Relaxed surfaces of Nd4Te3 (I-43d)

Miller indices refer to the conventional cell with roughly a = 9.4 Å. A slab's termination, or an adsorbate's site, needn't be the most stable one. Unless it was free, the lattice is the bulk crystal's, which may come from another functional.

A (210) slab (40 Nd and 30 Te atoms), relaxed in r2SCAN+rVV10:
70
Lattice="9.3846 0 0 0 20.9846 0 0 0 25.7104" pbc="T T F"
Nd 6.45 19.502 7.936
Te 0.107 19.063 8.041
Nd 0.747 1.228 8.193
Te 1.372 4.289 8.424
Te 7.024 1.434 8.586
Nd 3.984 2.215 8.608
Te 7.02 6.666 8.597
Nd 2.814 10.227 8.594
Te 8.209 14.694 8.703
Nd 4.029 6.047 8.951
Te 9.21 10.603 9.072
Nd 3.028 19.045 9.095
Nd 0.571 7.241 9.404
Nd 6.314 9.551 9.711
Nd 1.513 13.394 9.933
Nd 5.463 15.752 9.932
Te 4.637 12.501 9.963
Nd 7.765 3.963 10.233
Nd 8.819 17.116 10.558
Te 2.373 0.551 10.849
Te 2.454 16.249 10.801
Te 5.9 18.78 10.783
Te 3.485 8.382 10.857
Nd 8.755 20.663 10.934
Nd 7.594 12.685 11.105
Te 4.727 4.099 11.239
Nd 5.427 0.828 11.498
Nd 1.633 3.486 11.569
Nd 6.377 6.936 11.917
Nd 0.664 9.61 12.04
Te 0.022 6.303 12.276
Nd 3.009 18.809 12.564
Nd 4.014 10.856 12.672
Te 7.012 15.273 12.82
Te 8.217 2.098 12.855
Te 7.012 9.908 12.89
Te 1.114 12.591 12.855
Nd 4.014 14.326 13.039
Nd 3.009 6.372 13.147
Te 0.022 18.878 13.434
Nd 0.664 15.571 13.671
Nd 6.377 18.245 13.794
Nd 1.633 0.711 14.141
Nd 5.427 3.369 14.212
Te 4.727 0.098 14.472
Nd 7.594 12.496 14.605
Nd 8.755 4.519 14.777
Te 2.373 3.646 14.861
Te 5.9 6.402 14.927
Te 2.454 8.932 14.91
Te 3.485 16.8 14.853
Nd 8.819 8.066 15.153
Nd 7.765 0.234 15.478
Te 4.637 12.681 15.747
Nd 5.463 9.429 15.778
Nd 1.513 11.787 15.777
Nd 6.314 15.63 15.999
Nd 0.571 17.94 16.306
Nd 3.028 6.136 16.615
Te 9.21 14.578 16.638
Nd 4.029 19.135 16.759
Te 8.209 10.488 17.008
Nd 3.984 1.982 17.102
Te 7.024 2.763 17.125
Nd 2.814 14.954 17.116
Te 7.02 18.516 17.114
Te 1.372 20.893 17.286
Nd 0.747 2.969 17.517
Te 0.107 6.119 17.67
Nd 6.45 5.68 17.775

A (211) slab (24 Nd and 18 Te atoms), relaxed in r2SCAN+rVV10 with the first 14 atoms held:
42
Lattice="8.1273 0 0 0 13.2718 0 0 0 26.4671" pbc="T T F"
Nd 3.869 9.954 11.591
Nd 7.932 9.954 11.591
Te 6.095 7.465 12.07
Te 2.032 12.442 12.07
Nd 7.741 0.947 12.96
Te 4.741 2.488 13.028
Te 0.677 4.147 13.028
Nd 3.677 5.689 12.96
Te 2.032 8.295 13.507
Te 6.095 11.613 13.507
Nd 3.677 0 14.6
Nd 7.741 6.636 14.6
Nd 5.032 9.007 14.876
Nd 0.968 10.901 14.876
Nd 5.238 3.128 8.038
Nd 1.175 3.508 8.038
Te 3.148 0.885 8.143
Te 7.211 5.751 8.143
Te 1.963 9.204 9.146
Te 6.027 10.703 9.146
Nd 4.941 7.648 9.196
Nd 0.877 12.259 9.196
Te 7.479 1.652 9.702
Te 3.415 4.984 9.702
Nd 5.014 0.031 10.699
Nd 0.95 6.605 10.699
Nd 2.324 2.363 11.046
Nd 6.387 4.273 11.046
Nd 2.46 3.296 15.458
Nd 6.524 3.34 15.458
Te 0.568 0.836 15.866
Te 4.632 5.799 15.866
Nd 2.285 7.655 16.779
Nd 6.349 12.253 16.779
Te 7.541 9.185 16.994
Te 3.477 10.723 16.994
Te 4.735 1.603 17.372
Te 0.671 5.033 17.372
Nd 2.227 0.024 18.217
Nd 6.29 6.612 18.217
Nd 7.732 2.39 18.587
Nd 3.668 4.246 18.587

A (431) slab (48 Nd and 36 Te atoms), relaxed in r2SCAN+rVV10 with the first 32 atoms held:
84
Lattice="8.1273 0 0 2.7091 27.6276 0 0 0 26.2351" pbc="T T F"
Nd 2.323 5.01 11.111
Nd 3.677 18.824 11.111
Nd 3.677 24.744 11.113
Te 8.805 10.095 11.441
Nd 2.323 12.75 11.638
Nd 7.741 7.211 12.033
Te 7.45 3.852 12.131
Te 7.45 14.212 12.131
Te 10.159 27.096 12.361
Nd 3.677 9.031 12.559
Te 3.386 15.806 12.591
Te 8.805 19.26 12.591
Nd 2.514 21.783 12.821
Nd 6.578 21.783 12.821
Nd 6.386 11.385 12.952
Nd 6.386 17.306 12.954
Nd 7.741 25.199 12.952
Te 3.386 2.656 13.281
Nd 5.032 5.312 13.479
Nd 5.032 27.401 13.874
Te 2.032 6.774 13.972
Te 4.741 24.041 13.972
Te 4.741 19.658 14.202
Nd 6.386 1.593 14.399
Te 6.095 8.368 14.432
Te 3.386 11.821 14.432
Nd 5.223 14.345 14.662
Nd 9.287 14.345 14.662
Nd 0.968 3.947 14.792
Nd 0.968 9.868 14.794
Nd 2.323 17.761 14.792
Te 8.805 22.846 15.122
Te 3.556 24.803 7.676
Nd 2.006 0.017 8.108
Te 7.313 1.467 8.481
Te 1.926 18.846 8.469
Nd 2.367 22.005 8.534
Te 2.188 14.146 8.701
Te 3.304 2.935 8.876
Te 8.653 6.501 8.871
Nd 6.372 23.935 8.98
Nd 2.422 8.935 9.24
Nd 6.25 4.482 9.349
Nd 6.702 9.019 9.303
Nd 9.244 26.122 9.275
Nd 7.81 12.395 9.363
Te 6.13 17.42 9.626
Nd 7.591 20.128 9.882
Te 4.72 11.281 10.143
Nd 4.975 14.637 10.211
Te 4.742 21.665 10.344
Te 4.718 6.921 10.503
Nd 9.075 16.393 10.473
Te 6.14 26.679 10.687
Te 8.778 23.189 10.763
Nd 1.176 1.551 11.029
Nd 5.243 1.577 11.033
Nd 10.478 25.467 15.385
Nd 7.788 19.917 15.691
Te 7.362 16.596 15.782
Te 7.434 26.962 15.809
Te 7.427 12.219 16.011
Te 0.654 0.851 16.247
Nd 3.673 21.763 16.226
Te 6.07 4.396 16.291
Nd 3.81 6.821 16.508
Nd 7.973 6.925 16.531
Nd 4.968 10.359 16.586
Nd 6.332 24.115 16.634
Nd 3.601 2.416 16.711
Te 3.442 15.371 17.032
Nd 4.986 18.16 17.161
Nd 2.15 12.525 17.524
Te 2.146 9.251 17.724
Te 2.097 19.564 17.804
Te 1.868 4.819 17.93
Nd 6.453 14.391 17.985
Te 6.171 21.143 18.135
Nd 9.097 16.693 18.228
Nd 5.198 27.008 18.202
Nd 7.711 2.764 18.301
Nd 9.007 22.613 18.272
Te 3.416 24.433 18.257
Nd 9.228 26.929 18.292

A (431) slab (48 Nd and 36 Te atoms), relaxed in r2SCAN+rVV10 with the first 32 atoms held:
84
Lattice="8.1273 0 0 2.7091 27.6276 0 0 0 27.4831" pbc="T T F"
Nd 2.323 12.75 11.638
Nd 7.741 7.211 12.033
Te 7.45 3.852 12.131
Te 7.45 14.212 12.131
Te 10.159 27.096 12.361
Nd 3.677 9.031 12.559
Te 3.386 15.806 12.591
Te 8.805 19.26 12.591
Nd 2.514 21.783 12.821
Nd 6.578 21.783 12.821
Nd 6.386 11.385 12.952
Nd 6.386 17.306 12.954
Nd 7.741 25.199 12.952
Te 3.386 2.656 13.281
Nd 5.032 5.312 13.479
Nd 5.032 27.401 13.874
Te 2.032 6.774 13.972
Te 4.741 24.041 13.972
Te 4.741 19.658 14.202
Nd 6.386 1.593 14.399
Te 6.095 8.368 14.432
Te 3.386 11.821 14.432
Nd 5.223 14.345 14.662
Nd 9.287 14.345 14.662
Nd 0.968 3.947 14.792
Nd 0.968 9.868 14.794
Nd 2.323 17.761 14.792
Te 8.805 22.846 15.122
Nd 10.45 25.501 15.319
Nd 7.741 19.963 15.714
Te 7.45 16.603 15.812
Te 7.45 26.963 15.812
Te 3.649 24.896 7.655
Nd 2.059 0.105 8.105
Te 7.347 1.509 8.473
Nd 2.281 22.252 8.474
Te 3.34 2.986 8.871
Te 8.655 6.602 8.878
Nd 6.446 23.907 8.966
Nd 6.291 4.523 9.349
Nd 2.416 9.073 9.256
Nd 6.728 9.172 9.329
Nd 9.289 26.157 9.285
Nd 7.923 12.349 9.414
Te 6.238 17.451 9.568
Nd 7.696 20.187 9.876
Te 4.702 11.406 10.1
Nd 5.055 14.675 10.257
Te 4.725 21.641 10.264
Te 4.748 6.984 10.452
Nd 9.1 16.327 10.619
Te 6.19 26.7 10.659
Te 8.805 23.241 10.812
Nd 1.199 1.561 11.037
Nd 5.27 1.601 11.027
Nd 2.347 5.062 11.059
Nd 3.704 18.764 11.078
Nd 3.752 24.777 11.081
Te 8.829 10.099 11.546
Te 7.433 12.211 16.019
Te 6.092 4.443 16.217
Nd 3.688 21.744 16.217
Te 0.702 0.879 16.371
Nd 3.798 6.801 16.524
Nd 7.98 6.964 16.556
Nd 4.97 10.347 16.587
Nd 6.352 24.097 16.623
Nd 3.666 2.507 16.674
Te 3.437 15.36 17.036
Nd 5.003 18.118 17.161
Nd 2.151 12.522 17.53
Te 2.151 9.249 17.73
Te 2.103 19.547 17.798
Te 1.816 4.8 17.919
Nd 6.477 14.396 17.983
Te 6.137 21.063 18.155
Te 3.403 24.447 18.162
Nd 7.473 2.847 18.325
Nd 9.122 16.681 18.298
Nd 9.265 26.823 18.341
Nd 8.982 22.624 18.358
Nd 5.345 27.01 18.399
Te 4.798 1.565 19.449
Te 7.262 24.834 19.665

A (411) slab (40 Nd and 30 Te atoms), relaxed in r2SCAN+rVV10 with the first 24 atoms held:
70
Lattice="13.2718 0 0 -6.6359 14.0769 0 0 0 26.4208" pbc="T T F"
Te 1.659 7.429 11.156
Te 9.124 4.692 11.433
Nd 0 10.054 11.55
Nd -3.318 11.397 12.025
Te -0.829 13.295 11.986
Nd 7.583 1.787 12.184
Nd 4.265 8.826 12.184
Te 4.977 3.519 12.262
Te 10.783 0.782 12.539
Nd 6.636 6.144 12.656
Nd -3.318 7.487 13.131
Te 7.465 9.385 13.092
Nd 2.371 4.915 13.29
Nd 5.689 11.954 13.29
Te -4.977 13.686 13.368
Te 2.488 10.949 13.645
Nd 0 2.234 13.762
Nd 9.954 3.576 14.237
Te -0.829 5.474 14.198
Nd 4.265 1.005 14.396
Nd 0.947 8.044 14.396
Te -1.659 9.776 14.474
Te 4.147 7.038 14.751
Nd 0 12.4 14.868
Te -1.639 4.872 7.808
Nd 0.882 3.075 7.961
Te 4.062 2.441 8.063
Nd -2.397 10.341 8.075
Nd 0.035 7.543 8.389
Te 0.721 10.856 8.503
Te 8.34 1.052 8.949
Nd 9.169 6.478 8.878
Nd 3.229 8.986 8.877
Nd -1.007 13.615 8.955
Te -4.168 12.632 9.112
Nd 6.618 3.643 9.467
Te 5.886 6.94 9.477
Nd 3.197 5.12 9.793
Nd 10.834 2.562 9.948
Nd 7.635 9.592 10.01
Te 5.027 11.252 10.022
Te -2.457 8.55 10.429
Nd 6.606 13.942 10.532
Te 0.796 3.076 10.93
Nd 2.44 12.658 10.906
Nd 3.319 1.243 10.975
Nd -0.932 5.654 11.07
Te 7.55 1.605 15.241
Te 8.208 5.835 15.447
Nd -4.271 11.189 15.441
Nd 5.599 4.068 15.488
Nd 3.433 13.71 15.529
Te 2.443 3.145 15.768
Nd 6.759 8.494 16.065
Nd 0.843 0.32 16.452
Nd -2.476 7.164 16.528
Nd 3.162 9.825 16.469
Te 5.849 11.622 16.506
Te 11.518 2.041 16.806
Nd -0.002 4.577 17.078
Te -2.721 13.361 17.182
Nd 3.248 5.95 17.479
Nd 8.941 3.644 17.601
Te 0.63 7.754 17.648
Nd -1.063 10.444 17.559
Te 1.581 12.224 17.799
Nd 6.54 0.806 17.905
Te -4.059 9.342 18.056
Nd 3.392 2.272 18.439
Te 5.916 3.974 18.721

A (110) slab (16 Nd and 12 Te atoms), relaxed in r2SCAN+rVV10 with the first 11 atoms held:
28
Lattice="8.1273 0 0 -2.7091 7.6625 0 0 0 28.0798" pbc="T T F"
Nd -0.387 5.2 11.79
Te 3.386 0.479 11.907
Nd 5.032 3.009 12.737
Nd 3.677 6.84 12.737
Te 2.032 4.31 13.566
Nd 0.968 1.369 13.684
Te -2.032 5.747 14.396
Nd 0.968 7.116 15.108
Te 6.095 1.437 15.225
Nd -0.195 3.831 16.055
Nd 3.869 3.831 16.055
Te 3.399 1.806 7.793
Nd 6.115 3.231 8.607
Te 0.445 5.2 8.55
Nd 1.24 0 9.355
Nd 2.438 7.431 9.448
Nd 2.329 3.35 10.34
Te 4.757 5.307 10.289
Te 7.453 1.865 11.021
Te 2.083 1.439 16.903
Nd 5.057 7.147 17.016
Te 2.017 5.737 17.674
Nd 5.098 1.312 18.489
Te 6.057 4.313 18.564
Nd 0.88 2.994 19.286
Nd -0.37 6.853 19.291
Nd 3.604 5.287 20.187
Te 7.633 0.397 20.301

A (411) slab (40 Nd and 30 Te atoms), relaxed in r2SCAN+rVV10 with the first 25 atoms held:
70
Lattice="13.2718 0 0 -6.6359 14.0769 0 0 0 26.5799" pbc="T T F"
Te -4.147 12.513 11.433
Nd 6.636 3.798 11.55
Nd 3.318 5.14 12.025
Te 5.806 7.038 11.986
Nd 10.901 2.569 12.184
Nd 7.583 9.608 12.184
Te 4.977 11.34 12.262
Te -2.488 8.603 12.539
Nd 6.636 13.964 12.656
Nd 3.318 1.23 13.131
Te 0.829 3.128 13.092
Nd -0.947 5.698 13.29
Nd 2.371 12.736 13.29
Te 1.659 7.429 13.368
Te 9.124 4.692 13.645
Nd 0 10.054 13.762
Nd -3.318 11.397 14.237
Te -0.829 13.295 14.198
Nd 7.583 1.787 14.396
Nd 4.265 8.826 14.396
Te 4.977 3.519 14.474
Te 10.783 0.782 14.751
Nd 6.636 6.144 14.868
Nd -3.318 7.487 15.343
Te 7.465 9.385 15.304
Te -1.593 12.793 7.976
Nd 4.229 4.113 8.052
Te 4.173 10.221 8.114
Nd 6.62 1.393 8.372
Te 7.344 4.63 8.514
Nd 2.486 0.264 8.902
Nd 9.846 2.709 8.904
Nd 5.653 7.412 8.95
Te 8.379 8.876 8.961
Te 2.481 6.39 9.131
Te 12.457 0.658 9.516
Nd 6.646 11.463 9.476
Nd 3.126 12.831 9.684
Nd -2.456 10.442 9.948
Nd 0.969 3.352 10.014
Te -1.628 5.005 10.008
Te 4.167 2.322 10.429
Nd -0.001 7.618 10.61
Te 0.741 10.838 10.737
Nd 9.076 6.407 10.938
Nd 3.316 9.072 10.984
Nd -0.93 13.483 11.119
Te 8.294 1.154 11.169
Nd 2.353 4.905 15.464
Te -5.077 13.681 15.499
Nd 5.631 11.921 15.569
Te 2.474 10.972 15.777
Nd -0.027 2.282 15.954
Nd 0.855 8.114 16.444
Nd 4.196 0.849 16.544
Nd 9.782 3.585 16.486
Te -0.816 5.408 16.501
Te -1.729 9.829 16.707
Nd 0.037 12.38 17.087
Te 3.913 7.072 17.17
Nd 5.583 4.164 17.543
Nd 3.385 13.817 17.529
Nd -4.208 11.458 17.65
Te 7.317 1.487 17.657
Te 8.217 5.969 17.792
Nd 6.513 8.562 17.979
Te 2.502 3.016 18.112
Nd 0.851 0.28 18.524
Nd 3.347 10.033 18.451
Te 5.916 11.681 18.813

A (510) slab (48 Nd and 36 Te atoms), relaxed in r2SCAN+rVV10 with the first 35 atoms held:
84
Lattice="9.3846 0 0 -4.6923 23.9262 0 0 0 27.5482" pbc="T T F"
Te 7.038 8.512 11.671
Te 4.692 14.494 11.671
Nd 6.369 11.568 11.769
Nd 4.023 7.757 12.033
Nd 0.67 9.07 12.296
Nd 3.016 21.033 12.296
Nd 0.67 2.893 12.426
Te 1.173 5.982 12.361
Nd -1.677 14.856 12.426
Nd 4.023 4.206 12.689
Nd 6.369 0.395 12.954
Te 7.038 3.451 13.051
Te 0 21.396 13.051
Te 3.519 10.583 13.281
Te -2.346 17.715 13.511
Te 4.692 23.696 13.511
Nd -3.016 20.77 13.609
Nd 4.023 16.959 13.874
Nd 7.708 6.309 14.137
Nd 0.67 18.272 14.137
Te 1.173 15.184 14.202
Nd 3.016 0.132 14.267
Nd 0.67 12.095 14.267
Nd 4.023 13.409 14.529
Nd 6.369 9.597 14.794
Te 4.692 6.672 14.892
Te -2.346 12.653 14.892
Te 3.519 19.785 15.122
Te 2.346 2.991 15.352
Nd 1.677 6.047 15.45
Te 0 8.972 15.352
Nd 8.715 2.235 15.714
Te 5.865 0.46 16.042
Nd 5.362 3.549 15.977
Nd -1.677 15.512 15.977
Te -1.192 6.936 7.758
Te 2.357 14.002 8.084
Te 6.165 11.407 8.51
Nd -0.611 13.319 8.586
Nd 5.331 14.413 8.775
Nd 2.839 2.594 8.863
Nd 5.512 8.299 8.854
Nd -0.559 9.626 9.185
Te -0.166 3.055 9.269
Nd 1.502 5.948 9.316
Te 2.464 8.882 9.32
Te -1.439 16.198 9.439
Te 4.649 5.157 9.659
Te 2.311 23.065 9.845
Nd 6.308 2.223 10.105
Nd 3.066 11.733 10.317
Te -3.321 20.73 10.347
Nd -0.693 22.619 10.281
Nd -4.147 23.86 10.479
Nd 7.651 5.656 10.646
Nd 5.353 17.661 10.772
Nd 1.665 15.219 11.03
Nd -0.69 18.85 11.013
Te 2.337 18.212 11.233
Te 0.059 12.198 11.261
Te 3.461 1.402 11.522
Nd 0.623 21.259 16.19
Nd 3.068 9.442 16.252
Nd -3.015 18.862 16.484
Nd 4.07 22.62 16.467
Te -2.344 21.865 16.743
Te 8.158 5.069 16.89
Te 4.76 16.033 17.036
Nd 1.703 15.305 17.147
Te 2.325 12.282 17.253
Nd -0.748 11.612 17.445
Te -0.08 18.013 17.362
Nd 3.013 0.822 17.648
Nd 5.413 12.758 17.601
Nd 2.913 18.673 17.801
Nd 5.246 6.518 17.912
Te 6.017 9.666 18.041
Nd -0.693 7.823 18.092
Nd 1.637 4.232 18.285
Te 2.314 7.309 18.571
Te 0.12 1.322 18.738
Nd 6.47 0.682 18.945
Te 4.517 3.306 19.134
Nd 7.549 3.775 19.51

A (510) slab (48 Nd and 36 Te atoms), relaxed in r2SCAN+rVV10 with the first 34 atoms held:
84
Lattice="9.3846 0 0 -4.6923 23.9262 0 0 0 26.9557" pbc="T T F"
Nd -0.67 20.64 11.441
Nd 3.016 9.99 11.704
Nd -4.023 21.953 11.704
Nd 7.708 3.813 11.834
Nd 5.362 15.776 11.834
Te -3.519 18.865 11.769
Nd -0.67 17.09 12.096
Nd 1.677 13.278 12.361
Te 0 10.353 12.459
Te 2.346 16.334 12.459
Te -1.173 23.466 12.689
Te 7.038 6.672 12.919
Te 4.692 12.653 12.919
Nd 6.369 9.728 13.017
Nd 4.023 5.916 13.281
Nd 0.67 7.23 13.544
Nd 3.016 19.193 13.544
Te 1.173 4.141 13.609
Nd 0.67 1.053 13.674
Nd -1.677 13.016 13.674
Nd 4.023 2.366 13.937
Nd 1.677 22.481 14.202
Te 7.038 1.61 14.299
Te 0 19.555 14.299
Te 3.519 8.742 14.529
Te -2.346 15.874 14.759
Te 4.692 21.856 14.759
Nd -3.016 18.93 14.857
Nd 4.023 15.119 15.122
Nd 7.708 4.469 15.385
Te 1.173 13.343 15.45
Nd 0.67 16.432 15.385
Nd 0.67 10.255 15.515
Nd -1.677 22.218 15.515
Te 6.01 0.343 7.87
Nd 8.655 2.229 8.055
Nd 5.395 3.35 8.259
Nd -1.817 15.468 8.274
Nd 0.725 21.23 8.393
Nd 3.969 22.416 8.533
Te 4.543 16.028 8.656
Te -2.348 21.761 8.717
Nd -3.015 18.736 8.825
Te 8.006 5.17 8.863
Te 0.086 18.02 9.006
Te 2.332 12.03 9.254
Nd 1.65 15.115 9.515
Te 6.071 9.684 9.746
Nd -0.68 11.575 9.683
Nd 3.05 0.693 9.75
Nd 5.267 12.827 9.893
Nd 3.028 18.624 10.063
Nd 5.35 6.605 10.171
Nd -0.684 7.825 10.427
Nd 1.631 4.12 10.452
Te 2.336 7.144 10.643
Te 0.032 1.107 10.687
Te -1.211 14.283 10.936
Nd 6.336 0.584 11.103
Te 4.649 3.457 11.131
Te 2.33 21.459 11.136
Nd 6.398 7.787 15.864
Nd 4.131 11.572 15.886
Te 7.088 10.807 16.146
Te 3.485 17.95 16.274
Te 4.648 4.952 16.375
Te 2.455 1.125 16.616
Nd 1.537 4.059 16.671
Te -0.06 6.968 16.716
Nd 8.8 0.45 16.791
Nd 5.505 1.808 17.103
Nd -1.719 13.72 17.06
Nd 2.89 7.598 17.208
Nd 0.58 19.434 17.312
Te 1.388 22.587 17.453
Nd 4.002 20.664 17.563
Nd -3.019 17.134 17.702
Te -2.358 20.21 17.969
Te 8.205 3.119 18.242
Te 4.797 14.328 18.189
Te 2.372 10.434 18.346
Nd 1.799 13.515 18.347
Te -0.127 16.168 18.557
Nd 2.88 16.802 18.944

A (110) slab (32 Nd and 24 Te atoms), relaxed in r2SCAN+rVV10 with the first 18 atoms held:
56
Lattice="8.1273 0 0 -2.7091 15.325 0 0 0 28.7918" pbc="T T F"
Nd -0.195 1.916 12.737
Nd 3.869 1.916 12.737
Nd -1.549 9.578 12.737
Nd 2.514 9.578 12.737
Te 6.095 4.31 13.566
Te 0.677 11.973 13.566
Nd 3.677 6.294 13.684
Nd -1.741 13.956 13.684
Te 6.095 0 14.396
Te 0.677 7.663 14.396
Nd 0.968 4.378 15.108
Nd 3.677 12.04 15.108
Te 2.032 1.437 15.225
Te 4.741 9.099 15.225
Nd 5.032 2.738 16.055
Nd 6.386 6.569 16.055
Nd -0.387 10.4 16.055
Nd 0.968 14.232 16.055
Te 3.275 3.79 7.802
Te 2.143 13.105 8.481
Nd 3.7 0.72 8.604
Te -0.629 5.459 8.556
Nd 6.35 8.313 8.611
Nd 2.314 6.516 9.348
Nd 0.787 2.838 9.461
Nd 3.55 10.498 9.474
Nd 5.016 14.204 9.487
Te 0.68 9.105 10.242
Te 6.093 1.417 10.299
Nd 5.088 4.367 10.322
Nd -0.337 12.096 10.289
Te 2.005 0.041 11.057
Te 4.692 7.657 11.061
Nd -0.378 6.305 11.791
Nd 2.329 13.931 11.773
Te 2.047 4.31 11.878
Te 4.777 11.974 11.893
Te 3.384 5.244 16.922
Te -2.048 12.904 16.89
Nd 7.726 0.521 17.009
Nd 2.349 8.213 17.01
Te 2.014 11.522 17.683
Te -0.663 3.878 17.777
Te 4.725 0.466 18.496
Nd 2.279 2.376 18.501
Nd 4.991 10.12 18.473
Te -0.645 8.159 18.556
Nd 5.203 5.947 19.336
Nd 3.854 13.4 19.302
Nd -0.245 13.544 19.307
Nd 1.257 5.755 19.433
Nd 6.176 2.475 20.184
Nd 0.976 10.212 20.189
Te 0.444 0.406 20.282
Te 3.25 8.164 20.276
Te 3.45 3.921 20.984

A (332) slab (48 Nd and 36 Te atoms), relaxed in r2SCAN+rVV10 with the first 28 atoms held:
84
Lattice="13.2718 0 0 0 15.5626 0 0 0 26.8453" pbc="T T F"
Nd 9.954 5.254 11.762
Nd 3.318 13.035 11.762
Nd 4.265 3.639 12.047
Nd 9.007 11.42 12.047
Te 4.977 0.354 12.333
Te 8.295 8.135 12.333
Nd 0 2.324 12.474
Nd 0 10.105 12.474
Te 4.147 6.72 12.583
Te 9.124 14.502 12.583
Nd 0.947 5.761 13.048
Nd 12.325 13.542 13.048
Te 7.465 3.891 13.083
Te 5.806 11.672 13.083
Nd 9.954 1.717 13.762
Nd 3.318 9.498 13.762
Nd 2.371 0.102 14.048
Nd 10.901 7.883 14.048
Te 11.613 4.598 14.333
Te 1.659 12.379 14.333
Nd 6.636 6.568 14.475
Nd 6.636 14.35 14.475
Te 2.488 3.183 14.584
Te 10.783 10.965 14.584
Nd 5.689 2.224 15.048
Nd 7.583 10.005 15.048
Te 12.442 0.354 15.084
Te 0.829 8.135 15.084
Nd 3.401 4.721 7.987
Nd 9.87 12.503 7.987
Nd 9.078 2.916 8.207
Nd 4.193 10.697 8.207
Te 4.906 7.532 8.342
Te 8.366 15.313 8.342
Nd 13.255 1.691 8.517
Te 9.295 5.979 8.536
Nd 0.017 9.472 8.517
Te 3.977 13.76 8.536
Te 5.777 3.042 8.99
Nd 12.418 5.103 9.006
Te 7.495 10.823 8.99
Nd 0.854 12.884 9.006
Nd 3.334 0.996 9.76
Nd 9.938 8.777 9.76
Nd 2.282 7.222 10.162
Nd 10.99 15.003 10.162
Te 1.67 3.881 10.353
Nd 6.653 5.778 10.368
Te 11.602 11.662 10.353
Nd 6.619 13.559 10.368
Te 10.831 2.517 10.609
Te 2.441 10.298 10.609
Nd 7.604 1.521 11.064
Te 12.416 7.44 11.083
Nd 5.668 9.302 11.064
Te 0.856 15.222 11.083
Nd 3.333 5.964 15.695
Nd 9.938 13.746 15.695
Nd 8.992 4.367 16.033
Nd 4.28 12.148 16.033
Te 8.357 1.075 16.342
Te 4.915 8.857 16.342
Nd 0.032 3.086 16.511
Nd 13.24 10.867 16.511
Te 9.13 7.503 16.563
Te 4.141 15.284 16.563
Te 5.821 4.585 17.096
Te 7.451 12.366 17.096
Nd 12.238 6.544 17.231
Nd 1.033 14.326 17.231
Nd 3.328 2.509 17.829
Nd 9.944 10.291 17.829
Nd 11.022 0.776 18.062
Nd 2.25 8.557 18.062
Te 1.715 5.337 18.329
Nd 6.673 7.31 18.35
Te 11.556 13.118 18.329
Nd 6.599 15.092 18.35
Te 10.779 3.913 18.602
Te 2.493 11.694 18.602
Nd 7.688 2.842 18.881
Nd 5.584 10.623 18.881
Te 0.748 1.241 19.073
Te 12.524 9.022 19.073

A (332) slab (48 Nd and 36 Te atoms), relaxed in r2SCAN+rVV10 with the first 32 atoms held:
84
Lattice="13.2718 0 0 0 15.5626 0 0 0 27.5248" pbc="T T F"
Nd 5.689 0.809 11.726
Nd 7.583 8.59 11.726
Te 0.829 6.72 11.762
Te 12.442 14.502 11.762
Nd 3.318 4.546 12.441
Nd 9.954 12.328 12.441
Nd 9.007 2.931 12.727
Nd 4.265 10.713 12.727
Te 4.977 7.428 13.012
Te 8.295 15.209 13.012
Nd 0 1.617 13.154
Nd 0 9.398 13.154
Te 9.124 6.013 13.262
Te 4.147 13.794 13.262
Nd 12.325 5.054 13.727
Nd 0.947 12.835 13.727
Te 5.806 3.183 13.762
Te 7.465 10.965 13.762
Nd 3.318 1.009 14.442
Nd 9.954 8.791 14.442
Nd 2.371 7.176 14.727
Nd 10.901 14.957 14.727
Te 1.659 3.891 15.013
Te 11.613 11.672 15.013
Nd 6.636 5.861 15.155
Nd 6.636 13.642 15.155
Te 10.783 2.476 15.263
Te 2.488 10.257 15.263
Nd 7.583 1.517 15.728
Nd 5.689 9.298 15.728
Te 12.442 7.428 15.763
Te 0.829 15.209 15.763
Te 1.045 13.855 7.84
Nd 9.882 3.997 8.643
Nd 3.43 11.88 8.61
Nd 4.259 2.226 8.89
Nd 9.054 9.967 8.878
Te 8.339 6.81 9
Te 5.015 14.619 9.053
Nd 13.191 0.942 9.159
Te 3.989 5.279 9.216
Nd 13.24 8.642 9.211
Te 9.28 13.034 9.211
Te 7.512 2.345 9.672
Nd 0.87 4.458 9.661
Te 5.774 10.12 9.661
Nd 12.371 12.177 9.684
Nd 9.923 0.26 10.436
Nd 3.316 8.073 10.44
Nd 10.954 6.52 10.827
Nd 2.328 14.292 10.815
Te 11.614 3.194 11.019
Te 1.675 10.948 10.979
Nd 6.62 5.069 11.055
Nd 6.674 12.843 11.076
Te 2.406 1.822 11.227
Te 10.821 9.589 11.28
Nd 9.959 5.253 16.38
Nd 3.31 13.036 16.388
Nd 4.281 3.677 16.713
Nd 9.017 11.417 16.752
Te 4.909 0.369 17.022
Te 8.325 8.133 16.982
Nd 13.239 2.415 17.204
Nd 0.031 10.162 17.18
Te 9.142 14.576 17.245
Te 4.089 6.805 17.277
Te 7.453 3.885 17.773
Nd 0.964 5.815 17.818
Te 5.811 11.689 17.751
Nd 12.244 13.602 17.91
Nd 9.932 1.81 18.519
Nd 3.404 9.636 18.487
Nd 10.928 7.889 18.641
Nd 2.239 0.065 18.746
Nd 6.574 6.616 19.015
Te 1.687 12.343 19.027
Nd 6.687 14.398 19.032
Te 11.538 4.697 19.078
Te 2.49 3.211 19.279
Te 10.872 10.941 19.326
Nd 7.637 9.893 19.505
Nd 5.584 2.141 19.553
Te 12.516 0.534 19.743
